Relaxed structures: Pm-3m TbZn(110) on Pnma Bi2S3(100)

8 cells of TbZn(110) on 3 of Bi2S3(100), with [1-1-1] along [011]; the film is strained by −2.6% and −4.2% in the plane and +2.5% along its normal. The learned potential PET-MAD placed the film on the substrate, for up to three pairs of terminations. DFT then relaxed up to 6 Å on each side of the interface, with the rest of the substrate held and the rest of the film rigid, and the same atoms of each slab alone.

The interface (48 Bi, 72 S, 40 Tb and 40 Zn atoms), relaxed in r2SCAN+rVV10:
200
Lattice="3.9862 11.1017 0 -11.9586 0 0 0 0 48" pbc="T T F"
S -10.97 2.112 6.811
S -6.983 2.112 6.811
S -2.997 2.112 6.811
Bi -8.978 0.486 7.57
Bi -4.991 0.486 7.57
Bi -1.005 0.486 7.57
S -8.979 5.05 7.769
S -4.992 5.05 7.769
S -1.006 5.05 7.769
S -6.982 9.658 8.79
S -2.996 9.658 8.79
S 0.99 9.658 8.79
Bi -6.985 3.841 8.983
Bi -2.999 3.841 8.983
Bi 0.987 3.841 8.983
Bi -8.975 7.551 9.558
Bi -4.989 7.551 9.558
Bi -1.002 7.551 9.558
S -8.977 1.465 9.914
S -4.99 1.465 9.914
S -1.004 1.465 9.914
S -6.983 6.193 10.739
S -2.997 6.193 10.739
S 0.989 6.193 10.739
Bi -6.982 10.809 11.144
Bi -2.996 10.809 11.144
Bi 0.99 10.809 11.144
S -4.989 9.006 11.789
S -1.002 9.006 11.789
S 2.984 9.006 11.789
S -6.976 3.408 12.603
S -2.99 3.408 12.603
S 0.997 3.408 12.603
Bi -8.969 5.189 13.216
Bi -4.983 5.189 13.216
Bi -0.997 5.189 13.216
S -8.969 0.631 13.653
S -4.983 0.631 13.653
S -0.997 0.631 13.653
S -6.976 6.979 14.484
S -2.99 6.979 14.484
S 0.997 6.979 14.484
Bi -10.962 1.936 14.876
Bi -6.976 1.936 14.876
Bi -2.99 1.936 14.876
Bi -4.983 9.166 15.207
Bi -0.997 9.166 15.207
Bi 2.99 9.166 15.207
S -8.969 4.123 15.598
S -4.983 4.123 15.598
S -0.997 4.123 15.598
S -6.976 10.471 16.43
S -2.99 10.471 16.43
S 0.997 10.471 16.43
Bi -6.976 5.913 16.867
Bi -2.99 5.913 16.867
Bi 0.997 5.913 16.867
S -8.969 7.694 17.48
S -4.983 7.694 17.48
S -0.997 7.694 17.48
S -10.962 2.143 18.293
S -6.976 2.143 18.293
S -2.99 2.143 18.293
Bi -8.969 0.362 18.906
Bi -4.983 0.362 18.906
Bi -0.997 0.362 18.906
S -8.969 4.92 19.343
S -4.983 4.92 19.343
S -0.997 4.92 19.343
S -6.976 9.674 20.174
S -2.99 9.674 20.174
S 0.997 9.674 20.174
Bi -6.976 3.615 20.565
Bi -2.99 3.615 20.565
Bi 0.997 3.615 20.565
Bi -8.969 7.487 20.897
Bi -4.983 7.487 20.897
Bi -0.997 7.487 20.897
S -8.969 1.428 21.288
S -4.983 1.428 21.288
S -0.997 1.428 21.288
S -6.976 6.182 22.119
S -2.99 6.182 22.119
S 0.997 6.182 22.119
Bi -6.976 10.739 22.556
Bi -2.99 10.739 22.556
Bi 0.997 10.739 22.556
S -4.983 8.958 23.169
S -0.997 8.958 23.169
S 2.99 8.958 23.169
S -6.849 3.378 23.858
S -2.845 3.555 24.01
S 0.825 3.63 24.177
Bi -9.224 5.389 24.624
Bi -1.117 5.749 24.566
Bi -4.952 4.938 24.9
S -5.185 0.279 25.021
S -9.087 0.714 25.049
S -0.823 0.553 25.116
Bi -6.928 2.04 26.046
S 1.052 6.992 25.989
S -3.038 7.129 26.007
S -7.224 7.609 25.956
Bi -11.076 1.992 26.296
Bi -5.069 9.27 26.268
Bi -3.429 2.705 26.434
Bi 2.695 9.16 26.37
Bi -1.143 9.423 26.771
S -8.751 4.082 26.852
Bi -1.866 5.1 27.594
Bi -6.751 5.599 27.923
S -3.121 10.619 28
S -6.496 10.752 28.183
S 0.39 10.945 28.322
S -4.792 7.403 28.88
S -1.368 2.01 29.023
S -5.362 3.328 29.006
Bi 1.19 4.926 29.046
S 3.06 8.575 29.033
S -1.096 8.075 29.682
Tb -5.593 0.809 29.859
Tb -4.803 9.751 30.061
Tb -11.239 1.103 30.242
Tb 1.089 9.469 30.468
Tb -3.051 6.479 30.604
Tb -8.823 6.599 30.735
Tb -1.136 3.85 30.893
Tb -7.052 3.963 30.966
Zn -2.449 1.272 31.071
Zn -4.122 3.432 31.116
Zn -5.926 7.1 31.069
Zn -7.741 9.302 31.122
Zn -8.279 1.302 31.244
Zn 0.077 6.614 31.167
Zn -9.968 3.567 31.263
Zn -2.1 9.406 31.335
Zn -0.236 11.087 32.744
Zn -10.128 0.012 32.896
Zn -5.847 2.282 32.967
Zn -3.786 7.965 32.988
Zn 0.178 2.341 33.053
Zn 2.162 7.97 33.151
Zn -2.053 5.563 33.331
Tb -3.147 10.828 33.421
Tb 2.85 10.849 33.4
Tb -2.977 2.617 33.534
Tb -5.054 5.3 33.463
Tb 0.916 5.255 33.514
Zn -8.087 5.478 33.475
Tb -6.798 8.197 33.483
Tb -0.815 8.209 33.598
Tb -8.903 2.598 33.668
Tb -10.97 1.187 36.019
Zn -7.981 1.187 36.019
Tb -4.991 1.187 36.019
Zn -2.002 1.187 36.019
Zn -9.974 3.962 36.019
Tb -6.984 3.962 36.019
Zn -3.995 3.962 36.019
Tb -1.005 3.962 36.019
Tb -8.977 6.738 36.019
Zn -5.988 6.738 36.019
Tb -2.998 6.738 36.019
Zn -0.008 6.738 36.019
Zn -7.981 9.513 36.019
Tb -4.991 9.513 36.019
Zn -2.002 9.513 36.019
Tb 0.988 9.513 36.019
Tb -8.974 2.574 38.542
Tb -2.995 2.574 38.542
Tb -4.988 5.349 38.542
Tb 0.991 5.349 38.542
Tb -6.981 8.124 38.542
Tb -1.002 8.124 38.542
Tb -2.995 10.9 38.542
Tb 2.984 10.9 38.542
Zn -5.981 2.576 38.7
Zn -0.001 2.576 38.7
Zn -7.974 5.352 38.7
Zn -1.995 5.352 38.7
Zn -3.988 8.127 38.7
Zn 1.992 8.127 38.7
Zn -5.981 10.902 38.7
Zn -0.001 10.902 38.7
Zn -7.979 1.186 41.008
Zn -1.999 1.186 41.008
Zn -9.972 3.962 41.008
Zn -3.992 3.962 41.008
Zn -5.986 6.737 41.008
Zn -0.006 6.737 41.008
Zn -7.979 9.512 41.008
Zn -1.999 9.512 41.008
Tb -10.966 1.185 41.213
Tb -4.986 1.185 41.213
Tb -6.98 3.961 41.213
Tb -1 3.961 41.213
Tb -8.973 6.736 41.213
Tb -2.993 6.736 41.213
Tb -4.986 9.512 41.213
Tb 0.993 9.512 41.213

The strained slab of Pm-3m TbZn(110) alone (40 Tb and 40 Zn atoms), relaxed in r2SCAN+rVV10:
80
Lattice="3.9862 11.1017 0 -11.9586 0 0 0 0 24" pbc="T T F"
Tb -11.09 1.068 6.816
Tb -5.111 1.067 6.816
Tb -6.796 4.048 6.812
Tb -0.816 4.049 6.813
Tb -9.098 6.619 6.817
Tb -3.119 6.618 6.816
Tb -4.802 9.598 6.814
Tb 1.177 9.599 6.815
Zn -8.111 1.391 7.021
Zn -2.132 1.392 7.02
Zn -9.774 3.726 7.02
Zn -3.795 3.724 7.019
Zn -6.12 6.942 7.019
Zn -0.14 6.943 7.018
Zn -7.781 9.277 7.021
Zn -1.802 9.275 7.02
Zn -5.961 2.56 9.313
Zn 0.019 2.561 9.314
Zn -7.946 5.326 9.298
Zn -1.967 5.327 9.3
Zn -3.966 8.11 9.315
Zn 2.014 8.111 9.316
Zn -5.954 10.878 9.298
Zn 0.025 10.878 9.3
Tb -8.95 2.554 9.541
Tb -2.971 2.554 9.541
Tb -4.957 5.333 9.487
Tb 1.022 5.334 9.487
Tb -6.955 8.104 9.541
Tb -0.976 8.105 9.541
Tb -2.965 10.884 9.486
Tb 3.015 10.885 9.486
Tb -10.941 1.167 11.994
Zn -7.952 1.167 11.994
Tb -4.962 1.167 11.994
Zn -1.972 1.167 11.994
Zn -9.945 3.942 11.994
Tb -6.955 3.942 11.994
Zn -3.965 3.942 11.994
Tb -0.976 3.942 11.994
Tb -8.948 6.718 11.994
Zn -5.958 6.718 11.994
Tb -2.969 6.718 11.994
Zn 0.021 6.718 11.994
Zn -7.952 9.493 11.994
Tb -4.962 9.493 11.994
Zn -1.972 9.493 11.994
Tb 1.017 9.493 11.994
Tb -8.945 2.554 14.517
Tb -2.966 2.554 14.517
Tb -4.959 5.329 14.517
Tb 1.02 5.329 14.517
Tb -6.952 8.104 14.517
Tb -0.973 8.104 14.517
Tb -2.966 10.88 14.517
Tb 3.013 10.88 14.517
Zn -5.952 2.556 14.675
Zn 0.028 2.556 14.675
Zn -7.945 5.332 14.675
Zn -1.965 5.332 14.675
Zn -3.958 8.107 14.675
Zn 2.021 8.107 14.675
Zn -5.952 10.883 14.675
Zn 0.028 10.883 14.675
Zn -7.949 1.166 16.983
Zn -1.97 1.166 16.983
Zn -9.943 3.942 16.983
Zn -3.963 3.942 16.983
Zn -5.956 6.717 16.983
Zn 0.023 6.717 16.983
Zn -7.949 9.492 16.983
Zn -1.97 9.492 16.983
Tb -10.937 1.165 17.188
Tb -4.957 1.165 17.188
Tb -6.95 3.941 17.188
Tb -0.971 3.941 17.188
Tb -8.943 6.716 17.188
Tb -2.964 6.716 17.188
Tb -4.957 9.492 17.188
Tb 1.022 9.492 17.188
